Relaxed surfaces of Mg2PN3 (Cmc21)

Miller indices refer to the conventional cell with roughly a = 9.7 Å, b = 5.6 Å, c = 4.7 Å. A slab's termination, or an adsorbate's site, needn't be the most stable one. Unless it was free, the lattice is the bulk crystal's, which may come from another functional.

A (100) slab (12 Mg, 18 N and 6 P atoms), relaxed in r2SCAN+rVV10:
36
Lattice="4.6937 0 0 0 5.6469 0 0 0 27.2066" pbc="T T F"
N 4.355 1.727 7.35
Mg 2.268 1.904 7.26
Mg 4.615 3.743 7.26
N 2.008 3.92 7.35
N 1.65 0.616 8.743
P 4.676 0.927 8.719
P 2.33 4.72 8.719
N 3.997 5.03 8.743
N 4.339 1.713 10.103
N 1.993 3.934 10.103
Mg 2.215 1.881 10.34
Mg 4.562 3.766 10.34
Mg 4.564 0.939 12.011
Mg 2.217 4.708 12.011
N 1.99 1.11 12.238
N 4.337 4.537 12.238
P 2.328 1.908 13.603
N 3.994 2.201 13.603
N 1.648 3.446 13.603
P 4.675 3.739 13.603
N 1.99 1.11 14.968
N 4.337 4.537 14.968
Mg 4.564 0.939 15.195
Mg 2.217 4.708 15.195
Mg 2.215 1.881 16.867
Mg 4.562 3.766 16.867
N 4.339 1.713 17.104
N 1.993 3.934 17.104
N 1.65 0.616 18.464
P 4.676 0.927 18.488
P 2.33 4.72 18.488
N 3.997 5.03 18.464
N 4.355 1.727 19.857
Mg 2.268 1.904 19.946
Mg 4.615 3.743 19.946
N 2.008 3.92 19.857

A (010) slab (16 Mg, 24 N and 8 P atoms), relaxed in r2SCAN+rVV10:
48
Lattice="4.6937 0 0 0 9.7128 0 0 0 24.3698" pbc="T T F"
N 4.004 0 7.229
Mg 2.276 3.242 7.585
N 4.342 3.483 7.647
N 4.342 6.23 7.647
Mg 2.276 6.471 7.585
P 2.58 0 7.826
N 1.951 1.375 8.303
Mg 4.612 1.602 8.346
Mg 4.612 8.111 8.346
N 1.951 8.338 8.303
P 4.66 4.856 8.413
N 1.649 4.856 8.735
N 3.985 4.856 9.988
P 2.329 4.856 10.283
Mg 2.204 1.605 10.365
Mg 2.204 8.108 10.365
N 4.315 1.368 10.457
N 4.315 8.345 10.457
N 1.973 3.497 11.084
N 1.973 6.216 11.084
Mg 4.552 3.277 11.23
Mg 4.552 6.435 11.23
P 4.646 0 11.253
N 1.617 0 11.573
N 3.964 0 12.797
P 2.299 0 13.117
Mg 2.205 3.277 13.14
Mg 2.205 6.435 13.14
N 4.32 3.497 13.286
N 4.32 6.216 13.286
N 1.968 1.368 13.913
N 1.968 8.345 13.913
Mg 4.55 1.605 14.005
Mg 4.55 8.108 14.005
P 4.676 4.856 14.086
N 1.638 4.856 14.381
N 3.996 4.856 15.635
Mg 2.265 1.602 16.024
P 2.313 4.856 15.957
Mg 2.265 8.111 16.024
N 4.297 1.375 16.067
N 4.297 8.338 16.067
P 0.233 0 16.544
N 1.995 3.483 16.723
N 1.995 6.23 16.723
Mg 4.623 3.242 16.785
Mg 4.623 6.471 16.785
N 1.657 0 17.14

A (110) slab (12 Mg, 18 N and 6 P atoms), relaxed in r2SCAN+rVV10:
36
Lattice="4.6937 0 0 0 5.6175 0 0 0 27.8899" pbc="T T F"
N 3.996 5.306 7.253
Mg 4.645 3.39 7.408
N 1.977 3.525 7.428
P 2.558 4.952 7.745
N 1.944 0.291 8.868
Mg 2.235 2.305 9.045
Mg 4.598 0.438 9.053
N 4.331 2.474 9.292
P 4.662 3.227 10.687
N 4.321 4.809 10.733
Mg 2.202 5.069 10.746
N 1.634 3.054 10.941
N 3.978 2.435 12.01
N 1.971 0.729 12.337
P 2.313 2.308 12.283
Mg 4.551 0.446 12.359
N 1.981 3.116 13.645
Mg 4.552 3.203 13.894
Mg 2.205 5.135 13.996
N 4.328 5.222 14.245
Mg 2.204 2.275 15.531
P 4.66 0.413 15.607
N 4.318 1.992 15.553
N 1.631 0.285 15.88
N 3.98 5.284 16.949
Mg 4.549 3.269 17.144
N 1.974 3.529 17.156
P 2.315 5.111 17.203
N 1.984 0.246 18.598
Mg 4.582 0.415 18.845
Mg 2.251 2.282 18.837
N 4.291 2.429 19.022
P 0.211 3.386 20.145
N 4.324 4.813 20.461
Mg 2.298 4.948 20.482
N 1.649 3.032 20.637

A (100) slab (20 Mg, 30 N and 10 P atoms), relaxed in r2SCAN+rVV10 with the first 20 atoms held:
60
Lattice="4.6937 0 0 0 5.6469 0 0 0 36.9194" pbc="T T F"
N 1.998 1.111 14.969
N 4.345 4.536 14.969
Mg 4.573 0.938 15.19
Mg 2.226 4.709 15.19
Mg 2.226 1.885 16.873
Mg 4.573 3.762 16.873
N 4.345 1.713 17.094
N 1.998 3.934 17.094
N 1.655 0.622 18.46
P 4.682 0.915 18.46
P 2.335 4.732 18.46
N 4.002 5.025 18.46
N 4.345 1.713 19.826
N 1.998 3.934 19.826
Mg 2.226 1.885 20.047
Mg 4.573 3.762 20.047
Mg 4.573 0.938 21.729
Mg 2.226 4.709 21.729
N 1.998 1.111 21.95
N 4.345 4.536 21.95
Mg 2.272 1.904 7.259
Mg 4.619 3.743 7.259
N 4.36 1.727 7.35
N 2.013 3.92 7.35
N 1.656 0.617 8.744
P 4.682 0.927 8.719
P 2.335 4.72 8.719
N 4.002 5.03 8.744
N 4.345 1.713 10.103
N 1.998 3.934 10.103
Mg 2.221 1.881 10.34
Mg 4.568 3.765 10.34
Mg 4.57 0.939 12.011
Mg 2.223 4.708 12.011
N 1.996 1.11 12.239
N 4.343 4.537 12.239
P 2.335 1.908 13.604
N 4.002 2.202 13.602
N 1.655 3.445 13.602
P 4.682 3.739 13.604
P 2.335 1.908 23.316
N 4.002 2.202 23.317
N 1.655 3.445 23.317
P 4.682 3.739 23.316
N 1.996 1.11 24.681
N 4.343 4.537 24.681
Mg 4.57 0.939 24.909
Mg 2.223 4.708 24.909
Mg 2.221 1.881 26.579
Mg 4.568 3.765 26.579
N 4.345 1.713 26.817
N 1.998 3.934 26.817
N 1.656 0.617 28.176
P 4.682 0.927 28.2
P 2.335 4.72 28.2
N 4.002 5.03 28.176
N 4.36 1.727 29.569
N 2.013 3.92 29.569
Mg 2.272 1.904 29.66
Mg 4.619 3.743 29.66
